Relaxed structures: Fd-3m LaNi2(110) on P3121 GeO2(10-11)

2 cells of LaNi2(110) on 2 of GeO2(10-11), with [1-10] along [1-210]; the film is strained by −2.7% and −4.2% in the plane and +4.7% along its normal. The learned potential PET-MAD placed the film on the substrate, for up to three pairs of terminations. DFT then relaxed up to 6 Å on each side of the interface, with the rest of the substrate held and the rest of the film rigid, and the same atoms of each slab alone.

The strained slab of Fd-3m LaNi2(110) alone (20 La and 40 Ni atoms), relaxed in r2SCAN+rVV10:
60
Lattice="4.9275 0 0 0 14.1621 0 0 0 25.6" pbc="T T F"
La 0.184 0.508 6.67
La 2.647 3.118 6.656
La 0.184 7.589 6.67
La 2.647 10.199 6.656
Ni 1.412 5.345 7.405
Ni 3.876 5.346 7.406
Ni 1.412 12.426 7.405
Ni 3.876 12.427 7.406
Ni 2.644 0.205 8.282
Ni 0.18 3.402 8.28
Ni 2.644 7.286 8.282
Ni 0.18 10.483 8.28
Ni 1.411 1.802 9.602
Ni 3.876 1.802 9.602
Ni 1.411 8.884 9.602
Ni 3.876 8.883 9.602
La 2.644 4.294 9.771
La 0.18 6.386 9.773
La 2.644 11.375 9.771
La 0.18 13.467 9.773
Ni 2.643 0.052 11.096
Ni 0.179 3.555 11.098
Ni 2.643 7.133 11.096
Ni 0.179 10.636 11.098
La 0.182 0.865 12.43
La 2.643 2.74 12.433
Ni 1.414 5.34 12.429
Ni 3.874 5.349 12.429
La 0.182 7.946 12.43
La 2.643 9.821 12.433
Ni 1.414 12.421 12.429
Ni 3.874 12.43 12.429
Ni 2.643 0.031 13.78
Ni 0.179 3.579 13.776
Ni 2.643 7.112 13.78
Ni 0.179 10.66 13.776
Ni 1.408 1.806 15.028
Ni 3.873 1.805 15.025
Ni 1.408 8.887 15.028
Ni 3.873 8.886 15.025
La 2.643 4.289 15.26
La 0.18 6.4 15.255
La 2.643 11.37 15.26
La 0.18 13.481 15.255
Ni 2.642 0.197 16.315
Ni 0.175 3.414 16.317
Ni 2.642 7.278 16.315
Ni 0.175 10.495 16.317
Ni 3.873 5.348 17.544
Ni 1.411 5.354 17.544
Ni 1.411 12.435 17.544
Ni 3.873 12.43 17.544
Ni 2.648 0.048 18.616
Ni 0.183 3.579 18.616
Ni 2.648 7.129 18.616
Ni 0.183 10.66 18.616
La 0.177 0.476 18.839
La 2.644 3.144 18.845
La 0.177 7.557 18.839
La 2.644 10.225 18.845

The interface (36 Ge, 20 La, 40 Ni and 72 O atoms), relaxed in r2SCAN+rVV10:
168
Lattice="4.9275 0 0 0 14.1621 0 0 0 46.08" pbc="T T F"
O 1.524 1.927 6.533
O 3.988 9.008 6.533
O 4.482 4.033 7.242
O 2.019 11.114 7.242
Ge 0.605 2.662 7.683
Ge 3.069 9.743 7.683
O 2.32 5.785 7.828
O 4.783 12.866 7.828
Ge 3.925 5.257 8.28
Ge 1.462 12.338 8.28
O 4.749 6.808 8.378
O 2.285 13.889 8.378
Ge 1.492 7.062 8.632
Ge 3.956 14.143 8.632
O 4.391 1.62 8.689
O 1.927 8.701 8.689
O 1.402 3.348 9.169
O 3.866 10.428 9.169
O 3.895 4.797 9.99
O 1.431 11.878 9.99
O 1.803 6.716 10.586
O 4.267 13.797 10.586
Ge 1.156 2.746 10.762
Ge 3.62 9.827 10.762
O 2.004 1.218 11.061
O 4.468 8.299 11.061
Ge 2.807 5.279 11.224
Ge 0.343 12.361 11.224
O 4.503 2.464 11.448
O 2.039 9.545 11.448
Ge 3.618 1 11.65
Ge 1.154 8.081 11.65
O 1.726 4.053 11.794
O 4.19 11.134 11.794
O 3.76 5.784 12.581
O 1.296 12.865 12.581
O 3.76 0.464 13.292
O 1.296 7.545 13.292
O 1.726 2.195 14.079
O 4.19 9.276 14.079
Ge 3.564 5.299 14.254
Ge 1.1 12.38 14.254
O 4.369 3.769 14.543
O 1.905 10.85 14.543
Ge 2.727 0.869 14.639
Ge 0.264 7.95 14.639
O 1.905 5.05 14.735
O 4.369 12.131 14.735
Ge 1.1 3.521 15.024
Ge 3.564 10.602 15.024
O 4.19 6.625 15.199
O 1.726 13.706 15.199
O 3.76 1.275 15.986
O 1.296 8.356 15.986
O 1.296 3.035 16.697
O 3.76 10.116 16.697
O 4.19 4.766 17.484
O 1.726 11.847 17.484
Ge 3.564 0.789 17.659
Ge 1.1 7.871 17.659
O 1.905 6.341 17.949
O 4.369 13.422 17.949
Ge 0.264 3.441 18.044
Ge 2.727 10.522 18.044
O 1.905 0.541 18.14
O 4.369 7.622 18.14
Ge 3.564 6.092 18.43
Ge 1.1 13.173 18.43
O 4.19 2.115 18.605
O 1.726 9.196 18.605
O 1.296 3.846 19.392
O 3.76 10.927 19.392
O 3.76 5.607 20.103
O 1.296 12.688 20.103
O 1.682 7.339 20.733
O 4.217 0.271 21.071
Ge 1.079 3.36 21.067
Ge 3.568 10.449 21.067
O 4.366 8.913 21.29
O 1.893 1.846 21.42
Ge 2.652 6.029 21.379
O 4.341 3.118 21.507
Ge 0.312 13.08 21.489
O 1.921 10.168 21.578
Ge 1.091 8.632 21.744
Ge 3.548 1.626 21.935
O 1.685 4.707 21.983
O 4.221 11.761 22.008
O 3.512 6.532 22.795
O 1.462 13.426 22.771
O 1.222 7.964 23.363
O 3.643 1.313 23.666
O 4.394 9.905 24.251
O 1.324 2.964 24.394
Ge 3.198 5.909 24.409
Ge 1.358 12.894 24.428
O 4.11 4.444 24.502
Ge 0.256 8.421 24.731
Ge 2.523 1.857 24.899
O 2.161 11.438 24.901
O 4.591 12.706 24.876
O 1.661 5.73 25.255
O 3.955 7.252 25.315
O 1.836 0.175 25.446
Ge 3.858 11.075 25.508
Ge 0.604 4.194 25.603
O 1.187 8.455 26.213
O 3.3 2.19 26.44
La 4.225 14.103 26.921
Ni 1.697 6.774 27.271
Ni 4.394 3.624 27.522
Ni 1.681 13.985 27.61
Ni 4.055 10.892 27.702
La 4.105 7.645 27.832
La 1.593 10.086 27.907
La 1.816 2.606 28.452
Ni 0.52 5.298 28.735
Ni 2.953 5.306 28.729
Ni 0.442 12.494 28.958
Ni 2.892 12.52 28.969
Ni 1.66 7.3 29.744
Ni 1.649 0.225 30.013
Ni 4.143 3.559 29.999
Ni 4.12 10.604 29.999
La 4.123 13.715 31.03
La 4.127 6.529 31.068
La 1.652 4.542 31.212
Ni 0.447 8.945 31.177
Ni 2.881 8.936 31.173
La 1.67 11.476 31.239
Ni 0.446 1.962 31.327
Ni 2.875 1.971 31.33
Ni 1.665 0.102 32.603
Ni 4.123 3.728 32.606
Ni 1.661 7.197 32.588
Ni 4.128 10.746 32.595
La 4.129 0.945 33.912
La 1.663 2.821 33.915
Ni 0.434 5.42 33.911
Ni 2.894 5.43 33.912
La 4.129 8.027 33.912
La 1.663 9.902 33.915
Ni 0.434 12.501 33.911
Ni 2.894 12.511 33.912
Ni 1.667 0.132 35.231
Ni 4.129 3.639 35.227
Ni 1.667 7.213 35.231
Ni 4.129 10.72 35.227
La 1.673 4.421 36.55
La 4.136 6.425 36.548
La 1.673 11.502 36.55
La 4.136 13.505 36.548
Ni 0.432 1.886 36.701
Ni 2.898 1.884 36.701
Ni 0.432 8.967 36.701
Ni 2.898 8.965 36.701
Ni 1.67 0.271 38.012
Ni 4.133 3.499 38.017
Ni 1.67 7.352 38.012
Ni 4.133 10.58 38.017
Ni 0.434 5.424 38.959
Ni 2.897 5.428 38.962
Ni 0.434 12.505 38.959
Ni 2.897 12.509 38.962
La 4.136 0.643 39.575
La 1.673 3.146 39.592
La 4.136 7.724 39.575
La 1.673 10.227 39.592

The strained slab of Fd-3m LaNi2(110) alone (20 La and 40 Ni atoms), relaxed in r2SCAN+rVV10:
60
Lattice="4.9275 0 0 0 14.1621 0 0 0 25.92" pbc="T T F"
La 1.64 4.002 6.511
La 1.64 11.213 6.477
Ni 4.105 3.893 7.362
Ni 4.105 10.985 7.358
Ni 1.64 0.29 7.49
Ni 1.64 7.342 7.48
La 4.104 1.213 7.969
La 4.104 8.313 7.986
Ni 0.399 5.575 8.486
Ni 2.882 5.575 8.486
Ni 0.398 12.662 8.495
Ni 2.883 12.662 8.495
Ni 4.104 3.577 9.734
Ni 4.104 10.663 9.735
Ni 1.64 0.195 9.814
Ni 1.64 7.277 9.803
La 1.64 4.146 10.549
La 1.64 11.216 10.537
La 4.104 6.322 10.968
La 4.104 13.404 10.973
Ni 0.383 1.821 11.055
Ni 2.898 1.821 11.055
Ni 0.383 8.898 11.054
Ni 2.898 8.898 11.054
Ni 1.641 0.049 12.342
Ni 4.104 3.669 12.334
Ni 1.641 7.128 12.338
Ni 4.104 10.748 12.334
La 4.108 0.954 13.637
La 1.642 2.829 13.64
Ni 0.413 5.429 13.636
Ni 2.873 5.438 13.637
La 4.108 8.035 13.637
La 1.642 9.91 13.64
Ni 0.413 12.51 13.636
Ni 2.873 12.519 13.637
Ni 1.646 0.14 14.956
Ni 4.108 3.647 14.952
Ni 1.646 7.221 14.956
Ni 4.108 10.728 14.952
La 1.652 4.429 16.275
La 4.115 6.433 16.273
La 1.652 11.51 16.275
La 4.115 13.514 16.273
Ni 0.411 1.894 16.426
Ni 2.877 1.892 16.426
Ni 0.411 8.975 16.426
Ni 2.877 8.973 16.426
Ni 1.649 0.279 17.737
Ni 4.112 3.508 17.742
Ni 1.649 7.36 17.737
Ni 4.112 10.589 17.742
Ni 0.413 5.433 18.684
Ni 2.875 5.436 18.687
Ni 0.413 12.514 18.684
Ni 2.875 12.517 18.687
La 4.115 0.651 19.3
La 1.652 3.154 19.317
La 4.115 7.732 19.3
La 1.652 10.235 19.317
